Relaxed structures: R-3m Ba2NF(10-14) on I4/mmm Ca2ZnN2(001)

2 cells of Ba2NF(10-14) on 5 of Ca2ZnN2(001), with [20-2-1] along [2-10]; the film is strained by +0.2% and −0.6% in the plane and +0.3% along its normal. The learned potential PET-MAD placed the film on the substrate, for up to three pairs of terminations. DFT then relaxed up to 6 Å on each side of the interface, with the rest of the substrate held and the rest of the film rigid, and the same atoms of each slab alone.

The strained slab of R-3m Ba2NF(10-14) alone (32 Ba, 16 F and 16 N atoms), relaxed in r2SCAN+rVV10:
64
Lattice="3.5633 7.1265 0 -7.1265 3.5633 0 0 0 33.6" pbc="T T F"
Ba 0.861 5.378 6.798
Ba -2.703 7.16 6.799
Ba -0.778 2.126 7
Ba -4.342 3.908 6.999
F 0.048 8.192 7
F -3.518 9.97 7.001
N -1.675 4.753 7.155
N -5.24 6.532 7.154
F 0.967 5.599 9.536
F -2.597 7.381 9.536
N -0.841 1.994 9.66
N -4.404 3.776 9.659
Ba -1.756 4.614 9.691
Ba -5.319 6.396 9.691
Ba 0.111 8.351 9.764
Ba -3.452 10.132 9.765
Ba -0.88 1.968 12.471
Ba -4.443 3.75 12.471
F -1.691 4.72 12.554
Ba 1.068 5.701 12.635
F -5.254 6.502 12.554
Ba -2.496 7.483 12.635
N 0.092 8.283 12.557
N -3.471 10.064 12.557
Ba 0.024 8.231 15.303
Ba -3.539 10.013 15.303
F -0.786 2.075 15.386
F -4.349 3.857 15.386
N 0.996 5.638 15.389
N -2.567 7.419 15.389
Ba -1.591 4.838 15.467
Ba -5.154 6.62 15.467
Ba 0.929 5.586 18.135
Ba -2.634 7.368 18.135
N -1.662 4.774 18.221
N -5.226 6.556 18.221
F 0.118 8.338 18.218
F -3.445 10.12 18.218
Ba -0.687 2.193 18.299
Ba -4.25 3.974 18.299
Ba -1.73 4.723 20.967
F 1.023 5.693 21.05
Ba -5.293 6.504 20.967
F -2.541 7.475 21.05
N -0.758 2.129 21.053
N -4.321 3.911 21.053
Ba 0.218 8.456 21.131
Ba -3.345 10.237 21.131
Ba -0.765 2.093 23.83
Ba -4.329 3.875 23.83
N 0.196 8.461 23.943
N -3.367 10.243 23.943
F -1.597 4.86 24.048
Ba 1.128 5.872 23.959
F -5.16 6.641 24.048
Ba -2.436 7.653 23.959
N 1.081 5.706 26.499
N -2.482 7.488 26.499
Ba 0.125 8.364 26.621
Ba -3.439 10.145 26.621
F -0.655 2.261 26.66
F -4.218 4.043 26.66
Ba -1.45 5.094 26.85
Ba -5.013 6.875 26.85
